Relaxed surfaces of Sn3PtLi4Ag4 (P3m1)

Miller indices refer to the conventional cell with roughly a = 4.6 Å, c = 11.2 Å. A slab's termination, or an adsorbate's site, needn't be the most stable one. Unless it was free, the lattice is the bulk crystal's, which may come from another functional.

A (0001) slab (4 Ag, 4 Li, 1 Pt and 3 Sn atoms), relaxed in RPBE with the first 4 atoms held:
12
Lattice="4.6974 0 0 -2.3487 4.0681 0 0 0 24.9249" pbc="T T F"
Li 0 0 10.934
Ag 0 2.712 11.842
Sn 2.349 1.356 12.955
Ag 0 0 13.965
Li 2.349 1.356 7.333
Pt 0 0 8.4
Sn 0 2.712 8.623
Ag 2.349 1.356 10.03
Li 0 2.712 14.84
Ag 2.349 1.356 16.099
Sn 0 0 16.797
Li 0 2.712 17.684

A (0001) slab (4 Ag, 4 Li, 1 Pt and 3 Sn atoms), relaxed in RPBE with the first 6 atoms held:
12
Lattice="4.6974 0 0 -2.3487 4.0681 0 0 0 24.9249" pbc="T T F"
Li 2.349 1.356 6.083
Pt 0 0 7.15
Sn 0 2.712 7.373
Ag 2.349 1.356 8.78
Li 0 0 9.684
Ag 0 2.712 10.592
Sn 2.349 1.356 11.715
Ag 0 0 12.606
Li 0 2.712 13.566
Ag 2.349 1.356 14.846
Sn 0 0 15.468
Li 0 2.712 16.389

A (0001) slab (4 Ag, 4 Li, 1 Pt and 3 Sn atoms), relaxed in RPBE with the first 6 atoms held:
12
Lattice="4.6974 0 0 -2.3487 4.0681 0 0 0 24.9249" pbc="T T F"
Li 0 2.712 5.991
Sn 0 0 6.878
Ag 2.349 1.356 7.576
Li 0 2.712 8.835
Ag 0 0 9.71
Sn 2.349 1.356 10.72
Ag 0 2.712 11.93
Li 0 0 12.587
Ag 2.349 1.356 13.625
Sn 0 2.712 15.047
Pt 0 0 15.189
Li 2.349 1.356 16.308

A (0001) slab with H added as an adsorbate (12 Ag, 1 H, 12 Li, 3 Pt and 9 Sn atoms), relaxed in RPBE with the first 18 atoms held:
37
Lattice="0 8.1361 0 -7.0461 4.0681 0 0 0 24.9249" pbc="T T F"
Li -4.697 2.712 5.991
Li 0 2.712 5.991
Li -2.349 6.78 5.991
Sn 0 0 6.878
Sn -2.349 4.068 6.878
Sn -4.697 8.136 6.878
Ag -2.349 1.356 7.576
Ag -4.697 5.424 7.576
Ag 0 5.424 7.576
Li -4.697 2.712 8.835
Li 0 2.712 8.835
Li -2.349 6.78 8.835
Ag 0 0 9.71
Ag -2.349 4.068 9.71
Ag -4.697 8.136 9.71
Sn -2.349 1.356 10.72
Sn -4.697 5.424 10.72
Sn 0 5.424 10.72
Ag -4.708 2.73 11.911
Ag -7.039 6.764 11.889
Ag -2.328 6.795 11.95
Li -2.329 4.05 12.557
Li -4.714 8.155 12.557
Li -7.013 4.099 12.791
Ag -4.614 5.462 13.642
Ag -0.03 5.468 13.656
Ag -2.356 9.453 13.652
Sn -0.009 2.679 14.92
Sn -4.727 10.853 14.967
Pt -2.356 4.061 15.149
Sn -2.332 6.787 15.131
Pt -4.706 8.128 15.149
Pt -0.022 8.116 15.663
Li -2.327 1.396 16.39
Li -4.799 5.381 16.408
Li -7.014 9.458 16.387
H -6.614 4.394 17.191

A (0001) slab with H added as an adsorbate (12 Ag, 1 H, 12 Li, 3 Pt and 9 Sn atoms), relaxed in RPBE with the first 18 atoms held:
37
Lattice="0 8.1361 0 -7.0461 4.0681 0 0 0 24.9249" pbc="T T F"
Li -2.349 1.356 6.083
Li -4.697 5.424 6.083
Li 0 5.424 6.083
Pt 0 0 7.15
Pt -2.349 4.068 7.15
Pt -4.697 8.136 7.15
Sn -4.697 2.712 7.373
Sn 0 2.712 7.373
Sn -2.349 6.78 7.373
Ag -2.349 1.356 8.78
Ag -4.697 5.424 8.78
Ag 0 5.424 8.78
Li 0 0 9.684
Li -2.349 4.068 9.684
Li -4.697 8.136 9.684
Ag -4.697 2.712 10.592
Ag 0 2.712 10.592
Ag -2.349 6.78 10.592
Sn -7.032 9.521 11.686
Sn -2.367 9.466 11.686
Sn -4.707 5.429 11.816
Ag -2.309 4.045 12.495
Ag -0.049 8.135 12.688
Ag -4.72 8.179 12.688
Li -4.717 2.798 13.582
Li -2.433 6.754 13.582
Li -7.028 6.77 13.692
Ag -0.04 5.504 14.68
Ag -2.438 9.487 14.68
Ag -4.715 5.434 15.276
Sn -2.31 4.046 15.534
Sn -4.789 8.195 15.55
Sn -0.097 8.186 15.55
Li -2.417 6.868 16.441
Li -4.807 10.863 16.441
Li -0.068 2.751 16.676
H -1.673 3.678 17.263

A (0001) slab (12 Ag, 12 Li, 3 Pt and 9 Sn atoms), relaxed in RPBE with the first 18 atoms held:
36
Lattice="0 8.1361 0 -7.0461 4.0681 0 0 0 24.9249" pbc="T T F"
Li -4.697 2.712 5.991
Li 0 2.712 5.991
Li -2.349 6.78 5.991
Sn 0 0 6.878
Sn -2.349 4.068 6.878
Sn -4.697 8.136 6.878
Ag -2.349 1.356 7.576
Ag -4.697 5.424 7.576
Ag 0 5.424 7.576
Li -4.697 2.712 8.835
Li 0 2.712 8.835
Li -2.349 6.78 8.835
Ag 0 0 9.71
Ag -2.349 4.068 9.71
Ag -4.697 8.136 9.71
Sn -2.349 1.356 10.72
Sn -4.697 5.424 10.72
Sn 0 5.424 10.72
Ag -0.001 2.711 11.952
Ag -2.35 6.779 11.961
Ag -4.698 10.847 11.954
Li 0 0 12.591
Li -2.35 4.066 12.584
Li -4.7 8.135 12.584
Ag -4.7 5.422 13.635
Ag -0.003 5.425 13.635
Ag -2.349 9.488 13.635
Sn -0.004 2.71 15.046
Sn -2.353 6.777 15.072
Sn -4.7 10.844 15.052
Pt -2.352 4.067 15.187
Pt -4.699 8.133 15.187
Pt -0.004 8.132 15.192
Li -2.349 1.359 16.332
Li -4.709 5.418 16.328
Li -7.045 9.486 16.331

A (0001) slab with S added as an adsorbate (12 Ag, 12 Li, 3 Pt, 1 S and 9 Sn atoms), relaxed in RPBE with the first 18 atoms held:
37
Lattice="0 8.1361 0 -7.0461 4.0681 0 0 0 24.9249" pbc="T T F"
Li -2.349 1.356 6.083
Li -4.697 5.424 6.083
Li 0 5.424 6.083
Pt 0 0 7.15
Pt -2.349 4.068 7.15
Pt -4.697 8.136 7.15
Sn -4.697 2.712 7.373
Sn 0 2.712 7.373
Sn -2.349 6.78 7.373
Ag -2.349 1.356 8.78
Ag -4.697 5.424 8.78
Ag 0 5.424 8.78
Li 0 0 9.684
Li -2.349 4.068 9.684
Li -4.697 8.136 9.684
Ag -4.697 2.712 10.592
Ag 0 2.712 10.592
Ag -2.349 6.78 10.592
Sn -2.416 1.395 11.739
Sn 0 5.347 11.739
Sn -4.631 5.463 11.739
Ag 0 0 12.312
Ag -2.349 4.068 12.865
Ag -4.697 8.136 12.865
Li -4.739 2.736 13.698
Li 0 2.664 13.698
Li -2.307 6.804 13.698
Ag -2.437 1.407 14.727
Ag 0 5.322 14.727
Ag -4.609 5.475 14.727
Sn 0 0 15.207
Sn -2.349 4.068 15.748
Sn -4.697 8.136 15.748
Li 0 2.272 16.983
Li -5.078 2.932 16.983
Li -1.968 7 16.983
S 0 0 17.791

A (0001) slab (12 Ag, 12 Li, 3 Pt and 9 Sn atoms), relaxed in RPBE with the first 18 atoms held:
36
Lattice="0 8.1361 0 -7.0461 4.0681 0 0 0 24.9249" pbc="T T F"
Li -2.349 1.356 6.083
Li -4.697 5.424 6.083
Li 0 5.424 6.083
Pt 0 0 7.15
Pt -2.349 4.068 7.15
Pt -4.697 8.136 7.15
Sn -4.697 2.712 7.373
Sn 0 2.712 7.373
Sn -2.349 6.78 7.373
Ag -2.349 1.356 8.78
Ag -4.697 5.424 8.78
Ag 0 5.424 8.78
Li 0 0 9.684
Li -2.349 4.068 9.684
Li -4.697 8.136 9.684
Ag -4.697 2.712 10.592
Ag 0 2.712 10.592
Ag -2.349 6.78 10.592
Sn -2.359 1.362 11.726
Sn -4.687 5.43 11.726
Sn 0 5.412 11.726
Ag 0 0 12.574
Ag -2.349 4.068 12.652
Ag -4.697 8.136 12.652
Li -4.707 2.718 13.558
Li 0 2.701 13.558
Li -2.339 6.786 13.558
Ag -2.361 1.363 14.825
Ag -4.685 5.431 14.825
Ag 0 5.41 14.825
Sn 0 0 15.439
Sn -2.349 4.068 15.523
Sn -4.697 8.136 15.523
Li -4.713 2.721 16.395
Li 0 2.694 16.395
Li -2.333 6.789 16.395
